Relaxed structures from a DFT study of interstitial B at the coincidence interface of Al3Sc(111) with Ti-terminated TiN(111)

They can include metastable forms and reference structures, such as a clean host or a free molecule. Learned potentials proposed many of the starting structures, and made any amorphous part.

A periodic cell (Al54BN36Sc18Ti48), relaxed in r2SCAN with the first 36 atoms held:
157
Lattice="8.6688 5.0049 0 -8.6688 5.0049 0 0 0 23.9776" pbc="T T T"
N -1.446 0.846 19.349
N 1.444 0.838 19.344
N -2.883 3.336 19.349
N -0.008 3.336 19.349
N 2.896 3.336 19.349
N 5.771 3.336 19.349
N -1.446 5.843 19.344
N 4.334 5.843 19.344
N -4.335 5.851 19.349
N 1.444 5.851 19.349
N 0.007 8.341 19.349
N 2.882 8.341 19.349
Ti 0.006 0.008 20.512
Ti 1.444 2.498 20.512
Ti -5.787 5.013 20.512
Ti -2.884 5.012 20.512
Ti -0.008 5.012 20.512
Ti 2.896 5.012 20.512
Ti 5.772 5.012 20.512
Ti -1.446 7.503 20.512
Ti 4.334 7.503 20.512
Ti -1.446 2.506 20.576
Ti 4.334 2.506 20.576
Ti 1.444 7.511 20.576
Al 0.046 1.645 22.808
Al 2.842 1.645 22.808
Al -7.225 4.228 22.808
Al -1.446 4.228 22.808
Al 4.334 4.228 22.808
Al -2.844 6.65 22.808
Al -0.047 6.65 22.808
Al 5.732 6.65 22.808
Al 2.936 6.65 22.808
Sc -4.335 4.174 23
Sc 1.444 4.174 23
Sc 7.223 4.174 23
Sc -1.437 2.476 1.28
Al 1.444 2.46 1.282
Al -5.798 4.988 1.275
Al -2.87 4.989 1.289
Al -0.017 4.989 1.298
Al 2.906 4.99 1.297
Al 5.758 4.988 1.289
Sc -4.342 7.48 1.28
Al -1.447 7.455 1.28
Sc 1.444 7.479 1.271
Al 4.335 7.455 1.28
Al 0.018 9.994 1.275
Sc -7.226 5.778 3.597
Al -4.339 5.797 3.644
Sc -1.461 5.799 3.635
Sc 4.348 5.799 3.635
Al 7.225 5.797 3.643
Al -0.004 8.286 3.635
Al 2.89 8.287 3.635
Al -2.873 3.291 3.65
Al 0.014 3.295 3.681
Al 2.872 3.295 3.68
Al 1.443 5.78 3.676
Al -2.911 8.296 3.651
Al 0.037 1.555 5.994
Sc -4.316 4.113 5.994
Al -1.442 4.125 6
Al 4.326 4.125 5.999
Al -5.82 6.559 5.993
Al -2.921 6.635 6.031
Al 0.004 6.646 5.979
Al 2.878 6.647 5.978
Al 5.804 6.636 6.031
Sc -1.47 9.118 5.995
Al 1.441 9.092 5.971
Sc 1.442 4.073 6.174
B 1.445 1.647 7.779
Al -5.817 4.938 8.27
Al -0.181 5.188 8.283
Al 3.065 5.186 8.283
Al 0.033 9.944 8.27
Sc -1.29 2.52 8.4
Sc 4.17 2.52 8.399
Al -4.269 2.566 8.391
Al -2.949 5.021 8.395
Al 5.833 5.021 8.395
Sc 1.441 7.493 8.394
Al -1.516 7.572 8.391
Al 1.442 3.337 8.922
Sc 1.442 0.956 10.495
Sc -1.454 5.908 10.684
Sc 4.34 5.907 10.683
Al -5.762 3.423 10.86
Al -2.94 3.408 10.867
Al 5.827 3.409 10.868
Al -4.36 5.824 10.865
Al 1.443 5.806 10.874
Al 7.245 5.825 10.865
Al -0.019 8.429 10.859
Al -0.032 3.416 11.011
Al 2.918 3.415 11.01
Ti -1.467 2.52 13.133
Ti 4.354 2.52 13.133
Ti 1.444 7.53 13.113
Ti -0.004 0.026 13.155
Ti -4.343 2.535 13.167
Ti 1.444 2.524 13.202
Ti -5.778 5.03 13.155
Ti -2.897 5.028 13.168
Ti 0.003 5.026 13.185
Ti 2.885 5.026 13.184
Ti 5.785 5.027 13.169
Ti -1.438 7.54 13.167
N -2.894 1.689 14.34
N -0.014 1.689 14.338
N 2.902 1.689 14.338
N -7.225 4.184 14.322
N -4.34 4.194 14.332
N -1.45 4.182 14.341
N 1.444 4.188 14.348
N 4.337 4.182 14.341
N 7.228 4.194 14.332
N -2.888 6.694 14.34
N 0.008 6.7 14.339
N 2.88 6.7 14.339
Ti -1.444 0.847 15.566
Ti 1.444 0.847 15.56
Ti -5.78 3.356 15.561
Ti -2.896 3.354 15.568
Ti 0.001 3.352 15.575
Ti 2.888 3.352 15.575
Ti 5.785 3.354 15.567
Ti -4.336 5.851 15.566
Ti -1.446 5.854 15.564
Ti 1.444 5.852 15.571
Ti 4.334 5.855 15.564
Ti -0.002 8.361 15.562
N -0.001 0.011 16.842
N -4.337 2.515 16.842
N -1.448 2.514 16.844
N 1.444 2.512 16.844
N 4.336 2.514 16.844
N -5.78 5.017 16.842
N -2.89 5.016 16.844
N -0.001 5.016 16.845
N 2.889 5.016 16.845
N 5.778 5.016 16.844
N -1.444 7.52 16.843
N 1.444 7.521 16.842
Ti -2.893 1.675 18.119
Ti 0.001 1.675 18.119
Ti 2.887 1.674 18.119
Ti -7.225 4.18 18.119
Ti -4.336 4.178 18.122
Ti -1.446 4.18 18.12
Ti 1.444 4.179 18.125
Ti 4.333 4.18 18.12
Ti 7.223 4.178 18.123
Ti -2.889 6.68 18.118
Ti -0.003 6.68 18.118
Ti 2.89 6.68 18.118

A slab (Al54BN36Sc18Ti48, net moment 5.4 μB), relaxed in r2SCAN with the first 36 atoms held:
157
Lattice="8.6688 5.0049 0 -8.6688 5.0049 0 0 0 34.71" pbc="T T F"
N -1.446 0.846 12.681
N 1.444 0.838 12.676
N -2.883 3.336 12.681
N -0.008 3.336 12.681
N 2.896 3.336 12.681
N 5.771 3.336 12.681
N -1.446 5.843 12.676
N 4.333 5.843 12.676
N -4.336 5.851 12.681
N 1.444 5.851 12.681
N 0.006 8.341 12.681
N 2.881 8.341 12.681
Ti 0.006 0.007 13.844
Ti 1.444 2.498 13.844
Ti -5.787 5.012 13.844
Ti -2.884 5.012 13.844
Ti -0.008 5.012 13.844
Ti 2.895 5.012 13.844
Ti 5.772 5.012 13.844
Ti -1.446 7.503 13.844
Ti 4.333 7.503 13.844
Ti -1.446 2.506 13.908
Ti 4.334 2.506 13.908
Ti 1.444 7.511 13.908
Al 0.046 1.645 16.14
Al 2.842 1.645 16.14
Al -7.225 4.228 16.14
Al -1.446 4.228 16.14
Al 4.334 4.228 16.14
Al -2.844 6.65 16.14
Al -0.048 6.65 16.14
Al 5.732 6.65 16.14
Al 2.935 6.65 16.14
Sc -4.336 4.174 16.332
Sc 1.444 4.174 16.332
Sc 7.223 4.174 16.332
B 2.89 3.338 5.11
Ti -0.005 0.012 6.501
Ti -1.44 2.496 6.503
Ti 1.467 2.519 6.473
Ti 4.311 2.519 6.476
Ti -5.779 5.03 6.484
Ti -2.886 5.016 6.501
Ti 0.018 4.996 6.482
Ti 2.889 4.981 6.473
Ti 5.759 4.996 6.483
Ti -1.45 7.501 6.502
Ti 1.455 7.51 6.503
Ti 4.324 7.509 6.501
N -0.014 1.664 7.666
N 2.889 1.674 7.676
N -7.224 4.178 7.654
N -4.336 4.178 7.654
N -1.442 4.172 7.654
N 1.446 4.173 7.676
N 4.331 4.173 7.676
N 7.219 4.173 7.653
N -2.877 6.669 7.666
N 0.003 6.674 7.653
N 2.889 6.692 7.666
N 5.775 6.673 7.654
Ti 1.433 0.838 8.893
Ti -2.891 3.34 8.888
Ti -0.006 3.33 8.895
Ti 2.888 3.34 8.913
Ti -5.779 3.352 8.892
Ti -4.324 5.842 8.896
Ti -1.435 5.836 8.889
Ti 7.213 5.835 8.891
Ti 1.45 5.852 8.895
Ti 4.327 5.851 8.893
Ti -2.884 8.335 8.896
Ti -0.001 8.345 8.888
N -4.335 2.51 10.171
N -1.448 2.505 10.174
N 1.441 2.505 10.176
N 4.336 2.504 10.178
N -5.779 5.013 10.17
N -2.889 5.006 10.171
N 0.005 5.005 10.171
N 2.888 5.011 10.176
N 5.774 5.005 10.17
N 8.665 5.006 10.171
N -1.443 7.51 10.171
N 1.444 7.514 10.174
Ti 2.887 1.671 11.45
Ti 4.333 4.176 11.45
Ti -2.891 1.671 11.451
Ti 0.001 1.672 11.451
Ti -7.225 4.176 11.451
Ti -4.336 4.174 11.452
Ti -1.446 4.177 11.45
Ti 1.444 4.175 11.45
Ti 7.223 4.175 11.452
Ti -2.89 6.676 11.451
Ti -0.003 6.676 11.451
Ti 2.89 6.676 11.45
Al 0.016 0.017 18.61
Sc -1.446 2.507 18.591
Al 1.443 2.484 18.608
Sc 4.333 2.507 18.591
Al -5.798 5.021 18.611
Al -2.874 5.022 18.61
Al -0.019 5.021 18.611
Al 2.905 5.022 18.61
Al 5.761 5.021 18.611
Al -1.447 7.489 18.608
Sc 1.443 7.512 18.591
Al 4.332 7.489 18.608
Al -1.448 0.847 20.984
Sc 1.442 0.842 20.964
Al -5.787 3.342 20.985
Al -2.89 3.343 20.985
Al -0.007 3.342 20.985
Al 2.889 3.343 20.985
Al 5.772 3.342 20.985
Sc -1.448 5.847 20.964
Sc 4.331 5.847 20.964
Al -4.338 5.852 20.984
Al 1.442 5.852 20.984
Al 0 8.348 20.985
Al -2.894 1.679 23.346
Al -0.004 1.679 23.347
Al 2.885 1.679 23.346
Al -7.229 4.182 23.348
Al -1.45 4.182 23.348
Al 4.329 4.182 23.348
Al -2.894 6.684 23.347
Al -0.004 6.684 23.346
Al 2.885 6.684 23.347
Sc -4.34 4.183 23.355
Sc 1.439 4.183 23.356
Sc 7.219 4.183 23.356
Al -4.342 2.549 25.749
Sc -1.452 2.518 25.685
Al 1.438 2.549 25.749
Sc 4.326 2.517 25.686
Sc 1.437 7.523 25.686
Al -1.452 7.554 25.749
Al -5.762 5.005 25.751
Al -2.922 5.004 25.752
Al 0.017 5.005 25.751
Al 2.857 5.004 25.752
Al 5.796 5.005 25.751
Al 8.636 5.004 25.752
Sc 1.435 0.854 28.037
Sc -1.454 5.859 28.036
Sc 4.325 5.859 28.035
Al -5.762 3.371 28.204
Al -2.926 3.371 28.2
Al 0.017 3.371 28.204
Al 2.854 3.371 28.2
Al 5.796 3.371 28.204
Al -4.343 5.83 28.204
Al 1.436 5.829 28.204
Al 7.215 5.83 28.203
Al -0.036 8.376 28.199

A slab (Al54BN36Sc18Ti48, net moment 5.4 μB), relaxed in r2SCAN with the first 36 atoms held:
157
Lattice="8.6688 5.0049 0 -8.6688 5.0049 0 0 0 34.71" pbc="T T F"
N -1.446 0.846 12.681
N 1.444 0.838 12.676
N -2.883 3.336 12.681
N -0.008 3.336 12.681
N 2.896 3.336 12.681
N 5.771 3.336 12.681
N -1.446 5.843 12.676
N 4.333 5.843 12.676
N -4.336 5.851 12.681
N 1.444 5.851 12.681
N 0.006 8.341 12.681
N 2.881 8.341 12.681
Ti 0.006 0.007 13.844
Ti 1.444 2.498 13.844
Ti -5.787 5.012 13.844
Ti -2.884 5.012 13.844
Ti -0.008 5.012 13.844
Ti 2.895 5.012 13.844
Ti 5.772 5.012 13.844
Ti -1.446 7.503 13.844
Ti 4.333 7.503 13.844
Ti -1.446 2.506 13.908
Ti 4.334 2.506 13.908
Ti 1.444 7.511 13.908
Al 0.046 1.645 16.14
Al 2.842 1.645 16.14
Al -7.225 4.228 16.14
Al -1.446 4.228 16.14
Al 4.334 4.228 16.14
Al -2.844 6.65 16.14
Al -0.048 6.65 16.14
Al 5.732 6.65 16.14
Al 2.935 6.65 16.14
Sc -4.336 4.174 16.332
Sc 1.444 4.174 16.332
Sc 7.223 4.174 16.332
B -0.003 1.671 5.06
Ti 0 0.035 6.492
Ti -4.335 2.511 6.494
Ti -1.418 2.489 6.494
Ti 1.417 2.489 6.491
Ti 4.334 2.511 6.496
Ti -5.8 5.019 6.495
Ti -2.896 5.004 6.494
Ti 0 4.983 6.493
Ti 2.895 5.004 6.495
Ti 5.8 5.019 6.494
Ti -1.439 7.506 6.494
Ti 1.439 7.506 6.496
N -7.215 4.17 7.662
N -4.338 4.175 7.653
N -1.444 4.185 7.663
N 1.443 4.185 7.662
N 4.337 4.175 7.653
N 7.214 4.17 7.662
N -5.772 6.67 7.662
N -2.89 6.677 7.657
N -0.001 6.673 7.653
N 2.889 6.676 7.657
N 5.77 6.67 7.662
N -0.001 1.671 7.75
Ti -5.774 3.339 8.888
Ti -2.885 3.336 8.885
Ti 2.883 3.336 8.885
Ti 5.773 3.34 8.888
Ti 0 3.352 8.904
Ti -7.214 5.836 8.902
Ti -4.332 5.837 8.888
Ti -1.443 5.847 8.886
Ti 1.442 5.847 8.888
Ti 4.331 5.838 8.886
Ti 7.212 5.835 8.904
Ti -0.001 8.352 8.885
N -0.002 0.001 10.178
N -4.335 2.506 10.172
N -1.448 2.507 10.181
N 1.446 2.508 10.178
N 4.333 2.505 10.174
N -5.775 5.006 10.176
N -2.89 5.008 10.172
N 0 5.012 10.176
N 2.886 5.008 10.172
N 5.776 5.006 10.176
N -1.446 7.513 10.172
N 1.445 7.512 10.174
Ti 0 1.671 11.45
Ti 4.333 4.176 11.45
Ti -0.002 6.677 11.45
Ti -2.894 1.672 11.452
Ti 2.889 1.672 11.452
Ti -7.225 4.174 11.452
Ti -4.335 4.174 11.45
Ti -1.447 4.177 11.452
Ti 1.445 4.176 11.453
Ti 7.223 4.173 11.453
Ti -2.889 6.676 11.45
Ti 2.89 6.676 11.45
Al 0.016 0.017 18.61
Sc -1.446 2.507 18.591
Al 1.443 2.484 18.608
Sc 4.333 2.507 18.591
Al -5.798 5.021 18.611
Al -2.874 5.022 18.61
Al -0.019 5.021 18.611
Al 2.906 5.022 18.61
Al 5.761 5.021 18.611
Al -1.447 7.489 18.608
Sc 1.443 7.512 18.591
Al 4.332 7.489 18.608
Al -1.448 0.847 20.984
Sc 1.441 0.842 20.964
Al -5.787 3.342 20.985
Al -2.89 3.343 20.985
Al -0.007 3.342 20.985
Al 2.889 3.343 20.985
Al 5.772 3.342 20.985
Sc -1.448 5.847 20.964
Sc 4.331 5.847 20.964
Al -4.338 5.852 20.984
Al 1.442 5.852 20.984
Al 0 8.348 20.985
Al -2.894 1.679 23.346
Al -0.004 1.679 23.347
Al 2.885 1.679 23.346
Al -7.229 4.182 23.348
Al -1.45 4.181 23.348
Al 4.329 4.182 23.348
Al -2.894 6.684 23.347
Al -0.004 6.684 23.346
Al 2.885 6.684 23.347
Sc -4.34 4.183 23.356
Sc 1.44 4.183 23.356
Sc 7.219 4.183 23.356
Al -4.342 2.549 25.749
Sc -1.453 2.518 25.686
Al 1.437 2.549 25.749
Sc 4.326 2.517 25.686
Sc 1.437 7.522 25.686
Al -1.452 7.554 25.749
Al -5.762 5.005 25.751
Al -2.922 5.004 25.752
Al 0.017 5.005 25.751
Al 2.857 5.004 25.752
Al 5.796 5.005 25.751
Al 8.636 5.004 25.752
Sc 1.435 0.854 28.037
Sc -1.454 5.859 28.036
Sc 4.325 5.859 28.036
Al -5.762 3.371 28.204
Al -2.926 3.371 28.2
Al 0.017 3.371 28.204
Al 2.854 3.371 28.2
Al 5.796 3.371 28.204
Al -4.343 5.829 28.204
Al 1.436 5.829 28.204
Al 7.215 5.83 28.204
Al -0.036 8.376 28.199

A slab (Al54BN36Sc18Ti48, net moment 7.5 μB), relaxed in r2SCAN with the first 36 atoms held:
157
Lattice="8.6688 5.0049 0 -8.6688 5.0049 0 0 0 34.71" pbc="T T F"
N -1.446 0.846 12.681
N 1.444 0.838 12.676
N -2.883 3.336 12.681
N -0.008 3.336 12.681
N 2.896 3.336 12.681
N 5.771 3.336 12.681
N -1.446 5.843 12.676
N 4.333 5.843 12.676
N -4.336 5.851 12.681
N 1.444 5.851 12.681
N 0.006 8.341 12.681
N 2.881 8.341 12.681
Ti 0.006 0.007 13.844
Ti 1.444 2.498 13.844
Ti -5.787 5.012 13.844
Ti -2.884 5.012 13.844
Ti -0.008 5.012 13.844
Ti 2.895 5.012 13.844
Ti 5.772 5.012 13.844
Ti -1.446 7.503 13.844
Ti 4.333 7.503 13.844
Ti -1.446 2.506 13.908
Ti 4.334 2.506 13.908
Ti 1.444 7.511 13.908
Al 0.046 1.645 16.14
Al 2.842 1.645 16.14
Al -7.225 4.228 16.14
Al -1.446 4.228 16.14
Al 4.334 4.228 16.14
Al -2.844 6.65 16.14
Al -0.048 6.65 16.14
Al 5.732 6.65 16.14
Al 2.935 6.65 16.14
Sc -4.336 4.174 16.332
Sc 1.444 4.174 16.332
Sc 7.223 4.174 16.332
Ti 0 0.002 6.5
Ti -4.335 2.505 6.499
Ti -1.445 2.505 6.501
Ti 1.445 2.505 6.499
Ti 4.334 2.505 6.501
Ti -5.78 5.007 6.5
Ti -2.89 5.007 6.5
Ti 0 5.007 6.499
Ti 2.889 5.007 6.499
Ti 5.779 5.007 6.5
Ti -1.445 7.51 6.499
Ti 1.445 7.51 6.501
N -2.89 1.672 7.663
N -0.001 1.672 7.663
N 2.889 1.672 7.663
N -7.225 4.174 7.663
N -4.335 4.174 7.662
N -1.446 4.174 7.663
N 1.444 4.174 7.662
N 4.334 4.174 7.663
N 7.223 4.174 7.662
N -2.89 6.676 7.663
N -0.001 6.677 7.663
N 2.889 6.676 7.663
Ti -1.446 0.837 8.893
Ti 1.444 0.837 8.891
Ti -5.78 3.34 8.893
Ti -2.891 3.34 8.893
Ti 0 3.34 8.893
Ti 2.888 3.34 8.894
Ti 5.779 3.34 8.893
Ti -4.335 5.842 8.894
Ti -1.446 5.842 8.891
Ti 1.444 5.842 8.893
Ti 4.334 5.842 8.891
Ti -0.001 8.345 8.894
N -0.002 0.003 10.173
N -4.335 2.507 10.173
N -1.446 2.506 10.175
N 1.444 2.507 10.173
N 4.334 2.506 10.175
N -5.779 5.008 10.173
N -2.891 5.008 10.173
N 0 5.008 10.173
N 2.888 5.008 10.173
N 5.779 5.008 10.173
N -1.446 7.512 10.173
N 1.444 7.511 10.175
Ti -2.892 1.671 11.452
Ti 0 1.671 11.452
Ti 2.887 1.671 11.452
Ti -7.225 4.176 11.452
Ti -4.335 4.174 11.453
Ti -1.446 4.176 11.452
Ti 1.443 4.175 11.453
Ti 4.333 4.176 11.452
Ti 7.223 4.175 11.453
Ti -2.889 6.676 11.452
Ti -0.002 6.676 11.452
Ti 2.89 6.676 11.452
Al 0.016 0.018 18.609
Sc -1.446 2.508 18.597
Al 1.442 2.485 18.609
Sc 4.333 2.508 18.586
Al -5.798 5.021 18.61
Al -2.872 5.022 18.609
Al -0.02 5.021 18.61
Al 2.905 5.022 18.608
Al 5.76 5.023 18.61
Al -1.446 7.491 18.609
Sc 1.444 7.513 18.587
Al 4.334 7.49 18.609
Sc 1.44 0.844 20.965
Al -1.448 0.854 20.993
Al -5.783 3.344 20.977
Al -2.882 3.339 20.994
Al -0.013 3.338 20.995
Al 2.886 3.344 20.977
Al 5.775 3.346 20.977
Al -4.336 5.849 20.976
Sc -1.447 5.846 20.966
Al 1.442 5.848 20.976
Sc 4.333 5.849 20.965
Al -0.003 8.351 20.977
Al 2.88 1.683 23.336
Al -7.234 4.188 23.337
Al 4.334 4.188 23.338
Al -2.891 6.679 23.337
Al -0.006 6.679 23.337
Al 2.892 6.688 23.337
Al -2.877 1.691 23.366
Al -0.021 1.69 23.365
Sc -4.348 4.189 23.352
Al -1.449 4.163 23.366
Sc 1.448 4.189 23.353
Sc 7.22 4.172 23.354
Sc 4.33 2.518 25.637
Sc 1.439 7.523 25.637
Al -4.359 2.545 25.732
Al 1.459 2.546 25.734
Al -2.928 5.024 25.735
Al 0.027 5.024 25.735
Al 5.788 4.991 25.735
Al -0.02 9.996 25.734
Sc -1.45 2.517 25.839
Al -5.782 5.018 25.762
Al 2.881 5.017 25.763
Al -1.45 7.531 25.765
Sc 1.342 0.911 28.064
Sc -1.453 5.748 28.065
Sc 4.423 5.917 28.064
Al -5.867 3.39 28.209
Al 2.965 3.391 28.201
Al -3.226 3.545 28.155
Al 0.325 3.548 28.158
Al 7.218 5.476 28.153
Al -4.414 5.912 28.213
Al 1.513 5.914 28.215
Al -2.905 8.269 28.213
Al 0.003 8.271 28.206
B -1.45 2.521 28.506

A slab (Al54BN36Sc18Ti48, net moment 7.5 μB), relaxed in r2SCAN with the first 36 atoms held:
157
Lattice="8.6688 5.0049 0 -8.6688 5.0049 0 0 0 34.71" pbc="T T F"
N -1.446 0.846 12.681
N 1.444 0.838 12.676
N -2.883 3.336 12.681
N -0.008 3.336 12.681
N 2.896 3.336 12.681
N 5.771 3.336 12.681
N -1.446 5.843 12.676
N 4.333 5.843 12.676
N -4.336 5.851 12.681
N 1.444 5.851 12.681
N 0.006 8.341 12.681
N 2.881 8.341 12.681
Ti 0.006 0.007 13.844
Ti 1.444 2.498 13.844
Ti -5.787 5.012 13.844
Ti -2.884 5.012 13.844
Ti -0.008 5.012 13.844
Ti 2.895 5.012 13.844
Ti 5.772 5.012 13.844
Ti -1.446 7.503 13.844
Ti 4.333 7.503 13.844
Ti -1.446 2.506 13.908
Ti 4.334 2.506 13.908
Ti 1.444 7.511 13.908
Al 0.046 1.645 16.14
Al 2.842 1.645 16.14
Al -7.225 4.228 16.14
Al -1.446 4.228 16.14
Al 4.334 4.228 16.14
Al -2.844 6.65 16.14
Al -0.048 6.65 16.14
Al 5.732 6.65 16.14
Al 2.935 6.65 16.14
Sc -4.336 4.174 16.332
Sc 1.444 4.174 16.332
Sc 7.223 4.174 16.332
Ti 0 0.002 6.499
Ti -4.335 2.505 6.499
Ti -1.445 2.505 6.501
Ti 1.445 2.505 6.499
Ti 4.334 2.505 6.501
Ti -5.78 5.007 6.499
Ti -2.89 5.007 6.499
Ti 0 5.007 6.499
Ti 2.889 5.007 6.499
Ti 5.779 5.007 6.499
Ti -1.445 7.51 6.499
Ti 1.445 7.51 6.501
N -2.89 1.672 7.662
N -0.001 1.672 7.662
N 2.889 1.672 7.662
N -7.225 4.174 7.662
N -4.335 4.174 7.662
N -1.445 4.174 7.662
N 1.444 4.174 7.662
N 4.334 4.174 7.662
N 7.223 4.174 7.662
N -2.89 6.676 7.662
N -0.001 6.677 7.662
N 2.889 6.676 7.662
Ti -1.446 0.837 8.893
Ti 1.444 0.837 8.89
Ti -5.78 3.34 8.893
Ti -2.891 3.34 8.893
Ti 0 3.34 8.893
Ti 2.888 3.34 8.893
Ti 5.779 3.34 8.893
Ti -4.335 5.842 8.893
Ti -1.446 5.842 8.891
Ti 1.444 5.842 8.893
Ti 4.334 5.842 8.891
Ti -0.001 8.345 8.893
N -0.002 0.003 10.173
N -4.335 2.507 10.173
N -1.446 2.506 10.175
N 1.444 2.507 10.173
N 4.334 2.506 10.175
N -5.779 5.008 10.173
N -2.891 5.008 10.173
N 0 5.008 10.173
N 2.888 5.008 10.173
N 5.779 5.008 10.173
N -1.446 7.512 10.173
N 1.444 7.511 10.175
Ti -2.892 1.671 11.451
Ti 0 1.671 11.451
Ti 2.887 1.671 11.452
Ti -7.225 4.176 11.451
Ti -4.335 4.174 11.453
Ti -1.446 4.176 11.451
Ti 1.444 4.175 11.453
Ti 4.333 4.176 11.452
Ti 7.223 4.175 11.453
Ti -2.889 6.676 11.452
Ti -0.002 6.676 11.452
Ti 2.89 6.676 11.451
Al 0.017 0.018 18.609
Sc -1.447 2.507 18.599
Al 1.442 2.484 18.607
Sc 4.335 2.507 18.586
Al -5.797 5.022 18.61
Al -2.872 5.022 18.609
Al -0.02 5.021 18.609
Al 2.907 5.024 18.605
Al 5.761 5.022 18.609
Al -1.446 7.491 18.609
Sc 1.444 7.515 18.587
Al 4.334 7.491 18.609
Sc 1.438 0.846 20.967
Al -1.449 0.852 20.998
Al -5.784 3.347 20.978
Al -2.885 3.339 20.998
Al -0.016 3.337 20.99
Al 2.889 3.344 20.966
Al 5.776 3.343 20.978
Al -4.337 5.848 20.976
Sc -1.447 5.842 20.969
Al 1.443 5.852 20.966
Sc 4.335 5.85 20.965
Al -0.003 8.35 20.978
Al 2.879 1.686 23.331
Al -7.24 4.192 23.344
Sc 1.451 4.191 23.318
Al 4.339 4.19 23.33
Al -2.892 6.672 23.342
Al -0.004 6.678 23.332
Al 2.894 6.693 23.329
Al -2.873 1.693 23.379
Al -0.028 1.69 23.38
Sc -4.354 4.193 23.355
Al -1.453 4.159 23.382
Sc -1.451 9.17 23.358
Sc 4.322 2.528 25.633
Sc 1.441 7.512 25.638
Al -4.365 2.547 25.734
Al 1.44 2.587 25.716
Al -2.958 5.008 25.749
Al 0.055 4.986 25.725
Al 2.894 5.027 25.68
Al 5.786 4.989 25.735
Al -0.051 9.976 25.746
Al -5.816 5.034 25.774
Al -1.451 7.496 25.778
Sc -1.433 2.527 25.887
B 0.421 3.59 27.572
Sc 1.229 0.994 28.044
Sc 4.309 5.854 28.026
Al 2.762 3.418 28.073
Sc -1.438 5.616 28.051
Al 1.431 5.72 28.087
Al -3.297 3.499 28.203
Al 7.14 5.442 28.2
Al -4.494 5.934 28.202
Al -2.921 8.21 28.189
Al -0.022 8.193 28.203
Al 2.74 8.414 28.183
Al -0.942 2.817 29.018
